Relaxed structures: Sn(100) on CaO(001) (rock salt structure)

The metal film is strained to fit the substrate, and the learned potential PET-MAD placed it. DFT then relaxed the substrate's upper half and the film's two nearest planes, with the rest of the film rigid.

The strained film alone (40 Sn atoms), relaxed in r2SCAN+rVV10:
40
Lattice="6.7596 0 0 0 13.5192 0 0 0 30.256" pbc="T T F"
Sn 6.399 5.841 15.939
Sn 5.044 8.505 15.895
Sn 5.041 1.782 15.971
Sn 3.679 4.457 15.978
Sn 2.346 7.156 16.034
Sn 3.703 11.22 16.014
Sn 6.391 12.593 16.022
Sn 2.328 0.417 16.075
Sn 0.966 3.139 16.056
Sn 1.009 9.881 16.064
Sn 4.439 2.984 18.736
Sn 5.622 7.378 18.692
Sn 5.79 0.285 18.787
Sn 1.578 1.948 18.829
Sn 0.221 4.676 18.771
Sn 3.08 5.69 18.774
Sn 1.725 8.403 18.815
Sn 4.274 10.061 18.764
Sn 0.373 11.11 18.815
Sn 2.933 12.758 18.832
Sn 2.491 0.113 21.771
Sn 4.857 2.141 21.771
Sn 1.139 2.817 21.771
Sn 3.505 4.845 21.771
Sn 6.547 5.52 21.771
Sn 2.153 7.548 21.771
Sn 5.195 8.224 21.771
Sn 0.801 10.252 21.771
Sn 3.843 10.928 21.771
Sn 6.209 12.956 21.771
Sn 5.871 0.113 24.704
Sn 1.477 2.141 24.704
Sn 4.519 2.817 24.704
Sn 0.126 4.845 24.704
Sn 3.167 5.52 24.704
Sn 5.533 7.548 24.704
Sn 1.815 8.224 24.704
Sn 4.181 10.252 24.704
Sn 0.463 10.928 24.704
Sn 2.829 12.956 24.704

The substrate's slab alone (32 Ca and 32 O atoms), relaxed in r2SCAN+rVV10:
64
Lattice="6.7596 0 0 0 13.5192 0 0 0 30.256" pbc="T T F"
O 0 -0.001 5.522
O 3.38 -0.001 5.522
Ca 1.69 1.689 5.5
Ca 5.07 1.689 5.5
O 0 3.379 5.522
O 3.38 3.379 5.522
Ca 1.69 5.069 5.5
Ca 5.07 5.069 5.5
O 0 6.759 5.522
O 3.38 6.759 5.522
Ca 1.69 8.449 5.5
Ca 5.07 8.449 5.5
O 0 10.139 5.522
O 3.38 10.139 5.522
Ca 1.69 11.829 5.5
Ca 5.07 11.829 5.5
Ca 0 0 7.859
Ca 3.38 0 7.859
O 1.69 1.69 7.859
O 5.07 1.69 7.859
Ca 0 3.38 7.859
Ca 3.38 3.38 7.859
O 1.69 5.07 7.859
O 5.07 5.07 7.859
Ca 0 6.76 7.859
Ca 3.38 6.76 7.859
O 1.69 8.45 7.859
O 5.07 8.45 7.859
Ca 0 10.139 7.859
Ca 3.38 10.139 7.859
O 1.69 11.829 7.859
O 5.07 11.829 7.859
O 0 0 10.268
O 3.38 0 10.268
Ca 1.69 1.69 10.257
Ca 5.07 1.69 10.257
O 0 3.38 10.268
O 3.38 3.38 10.268
Ca 1.69 5.07 10.257
Ca 5.07 5.07 10.257
O 0 6.759 10.268
O 3.38 6.759 10.268
Ca 1.69 8.449 10.257
Ca 5.07 8.449 10.257
O 0 10.139 10.268
O 3.38 10.139 10.268
Ca 1.69 11.829 10.257
Ca 5.07 11.829 10.257
Ca 0 0 12.62
Ca 3.38 0 12.62
O 1.69 1.69 12.596
O 5.07 1.69 12.596
Ca 0 3.38 12.62
Ca 3.38 3.38 12.62
O 1.69 5.069 12.596
O 5.07 5.069 12.596
Ca 0 6.759 12.62
Ca 3.38 6.759 12.62
O 1.69 8.449 12.596
O 5.07 8.449 12.596
Ca 0 10.139 12.62
Ca 3.38 10.139 12.62
O 1.69 11.829 12.596
O 5.07 11.829 12.596

The strained film alone (40 Sn atoms), relaxed in r2SCAN+rVV10:
40
Lattice="6.7596 0 0 0 13.5192 0 0 0 30.256" pbc="T T F"
Sn 2.233 0.809 14.983
Sn 4.948 2.142 14.976
Sn 0.881 3.512 14.983
Sn 3.596 4.846 14.976
Sn 6.288 6.216 14.983
Sn 2.244 7.55 14.976
Sn 4.937 8.92 14.983
Sn 0.892 10.253 14.976
Sn 3.585 11.624 14.983
Sn 6.3 12.957 14.976
Sn 5.715 0.608 17.75
Sn 4.364 3.312 17.75
Sn 3.012 6.016 17.75
Sn 1.66 8.719 17.75
Sn 0.308 11.423 17.75
Sn 1.493 2.299 17.75
Sn 0.141 5.003 17.75
Sn 5.549 7.707 17.75
Sn 4.197 10.41 17.75
Sn 2.845 13.114 17.75
Sn 2.416 0.454 20.749
Sn 4.782 2.482 20.749
Sn 1.064 3.158 20.749
Sn 3.43 5.186 20.749
Sn 6.472 5.862 20.749
Sn 2.078 7.89 20.749
Sn 5.12 8.566 20.749
Sn 0.726 10.593 20.749
Sn 3.768 11.269 20.749
Sn 6.134 13.297 20.749
Sn 5.796 0.454 23.683
Sn 1.402 2.482 23.683
Sn 4.444 3.158 23.683
Sn 0.05 5.186 23.683
Sn 3.092 5.862 23.683
Sn 5.458 7.89 23.683
Sn 1.74 8.566 23.683
Sn 4.106 10.594 23.683
Sn 0.388 11.269 23.683
Sn 2.754 13.297 23.683
